Relaxed surfaces of Be7Pd9Al2 (Cmmm)

Miller indices refer to the conventional cell with roughly a = 4.1 Å, b = 36.7 Å, c = 2.8 Å. A slab's termination, or an adsorbate's site, needn't be the most stable one. Unless it was free, the lattice is the bulk crystal's, which may come from another functional.

A (010) slab (2 Al, 7 Be and 9 Pd atoms), relaxed in r2SCAN:
18
Lattice="2.8531 0 0 0 4.0911 0 0 0 30.5865" pbc="T T F"
Al 0 0 7.183
Pd 1.427 2.046 7.508
Be 0 2.046 9.417
Pd 1.427 0 9.497
Be 0 0 11.411
Pd 1.427 2.046 11.406
Be 0 2.046 13.338
Pd 1.427 0 13.356
Be 0 0 15.293
Pd 1.427 2.046 15.293
Pd 1.427 0 17.23
Be 0 2.046 17.248
Be 0 0 19.175
Pd 1.427 2.046 19.181
Pd 1.427 0 21.09
Be 0 2.046 21.169
Pd 1.427 2.046 23.078
Al 0 0 23.403

A (010) slab with C added as an adsorbate (4 Al, 14 Be, 1 C and 18 Pd atoms), relaxed in r2SCAN with the first 28 atoms held:
37
Lattice="2.8531 4.0911 0 -2.8531 4.0911 0 0 0 30.5865" pbc="T T F"
Al 0 0 5.933
Al 0 4.091 5.933
Pd -1.427 2.046 6.258
Pd 1.427 2.046 6.258
Be 0 2.046 8.167
Pd -1.427 4.091 8.247
Pd 1.427 4.091 8.247
Be 0 6.137 8.167
Be 0 0 10.161
Pd -1.427 2.046 10.156
Pd 1.427 2.046 10.156
Be 0 4.091 10.161
Be 0 2.046 12.088
Pd -1.427 4.091 12.106
Pd 1.427 4.091 12.106
Be 0 6.137 12.088
Be 0 0 14.043
Pd -1.427 2.046 14.043
Pd 1.427 2.046 14.043
Be 0 4.091 14.043
Be 0 2.046 15.998
Pd -1.427 4.091 15.98
Pd 1.427 4.091 15.98
Be 0 6.137 15.998
Be 0 0 17.925
Pd -1.427 2.046 17.931
Pd 1.427 2.046 17.931
Be 0 4.091 17.925
Pd -1.427 4.09 19.82
Be 0.001 2.045 19.884
Pd 1.427 4.089 19.877
Be -0.001 6.136 19.884
Pd -1.427 2.12 21.771
Pd -1.427 6.051 21.774
Al 0.197 4.081 22.201
Al 2.656 4.081 22.201
C -1.427 4.109 23.072

A (010) slab with CH3 added as an adsorbate (4 Al, 14 Be, 1 C, 3 H and 18 Pd atoms), relaxed in r2SCAN with the first 28 atoms held:
40
Lattice="2.8531 4.0911 0 -2.8531 4.0911 0 0 0 30.5865" pbc="T T F"
Al 0 0 5.933
Al 0 4.091 5.933
Pd -1.427 2.046 6.258
Pd 1.427 2.046 6.258
Be 0 2.046 8.167
Pd -1.427 4.091 8.247
Pd 1.427 4.091 8.247
Be 0 6.137 8.167
Be 0 0 10.161
Pd -1.427 2.046 10.156
Pd 1.427 2.046 10.156
Be 0 4.091 10.161
Be 0 2.046 12.088
Pd -1.427 4.091 12.106
Pd 1.427 4.091 12.106
Be 0 6.137 12.088
Be 0 0 14.043
Pd -1.427 2.046 14.043
Pd 1.427 2.046 14.043
Be 0 4.091 14.043
Be 0 2.046 15.998
Pd -1.427 4.091 15.98
Pd 1.427 4.091 15.98
Be 0 6.137 15.998
Be 0 0 17.925
Pd -1.427 2.046 17.931
Pd 1.427 2.046 17.931
Be 0 4.091 17.925
Pd -1.445 4.09 19.837
Pd 1.446 4.09 19.837
Be 0 2.073 19.891
Be 0 6.107 19.892
Pd 1.425 2.043 21.784
Pd 1.426 6.134 21.784
Al -0.001 4.087 22.063
Al -0.001 8.177 22.74
C 0 0.005 24.718
H -1.941 4.562 25.098
H 2.005 4.671 25.098
H -0.062 7.173 25.117

A (010) slab with CH3 added as an adsorbate (4 Al, 14 Be, 1 C, 3 H and 18 Pd atoms), relaxed in r2SCAN with the first 28 atoms held:
40
Lattice="2.8531 4.0911 0 -2.8531 4.0911 0 0 0 30.5865" pbc="T T F"
Al 0 0 5.933
Al 0 4.091 5.933
Pd -1.427 2.046 6.258
Pd 1.427 2.046 6.258
Be 0 2.046 8.167
Pd -1.427 4.091 8.247
Pd 1.427 4.091 8.247
Be 0 6.137 8.167
Be 0 0 10.161
Pd -1.427 2.046 10.156
Pd 1.427 2.046 10.156
Be 0 4.091 10.161
Be 0 2.046 12.088
Pd -1.427 4.091 12.106
Pd 1.427 4.091 12.106
Be 0 6.137 12.088
Be 0 0 14.043
Pd -1.427 2.046 14.043
Pd 1.427 2.046 14.043
Be 0 4.091 14.043
Be 0 2.046 15.998
Pd -1.427 4.091 15.98
Pd 1.427 4.091 15.98
Be 0 6.137 15.998
Be 0 0 17.925
Pd -1.427 2.046 17.931
Pd 1.427 2.046 17.931
Be 0 4.091 17.925
Pd 1.427 4.092 19.784
Be -0.004 2.047 19.87
Pd -1.427 4.09 19.921
Be 0.004 6.138 19.87
Pd 1.427 2.152 21.764
Pd 1.427 6.028 21.773
Al -2.747 4.089 22.328
Al -0.106 4.089 22.328
C -1.427 4.01 24.168
H -1.427 3.018 24.618
H -2.277 4.578 24.572
H -0.576 4.578 24.572

A (010) slab (4 Al, 14 Be and 18 Pd atoms), relaxed in r2SCAN with the first 28 atoms held:
36
Lattice="2.8531 4.0911 0 -2.8531 4.0911 0 0 0 30.5865" pbc="T T F"
Al 0 0 5.933
Al 0 4.091 5.933
Pd -1.427 2.046 6.258
Pd 1.427 2.046 6.258
Be 0 2.046 8.167
Pd -1.427 4.091 8.247
Pd 1.427 4.091 8.247
Be 0 6.137 8.167
Be 0 0 10.161
Pd -1.427 2.046 10.156
Pd 1.427 2.046 10.156
Be 0 4.091 10.161
Be 0 2.046 12.088
Pd -1.427 4.091 12.106
Pd 1.427 4.091 12.106
Be 0 6.137 12.088
Be 0 0 14.043
Pd -1.427 2.046 14.043
Pd 1.427 2.046 14.043
Be 0 4.091 14.043
Be 0 2.046 15.998
Pd -1.427 4.091 15.98
Pd 1.427 4.091 15.98
Be 0 6.137 15.998
Be 0 0 17.925
Pd -1.427 2.046 17.931
Pd 1.427 2.046 17.931
Be 0 4.091 17.925
Pd -1.427 4.091 19.837
Pd 1.427 4.091 19.837
Be 0 2.046 19.91
Be 0 6.136 19.91
Pd -1.427 2.045 21.818
Pd 1.426 2.045 21.818
Al 0 0 22.15
Al 0 4.091 22.141
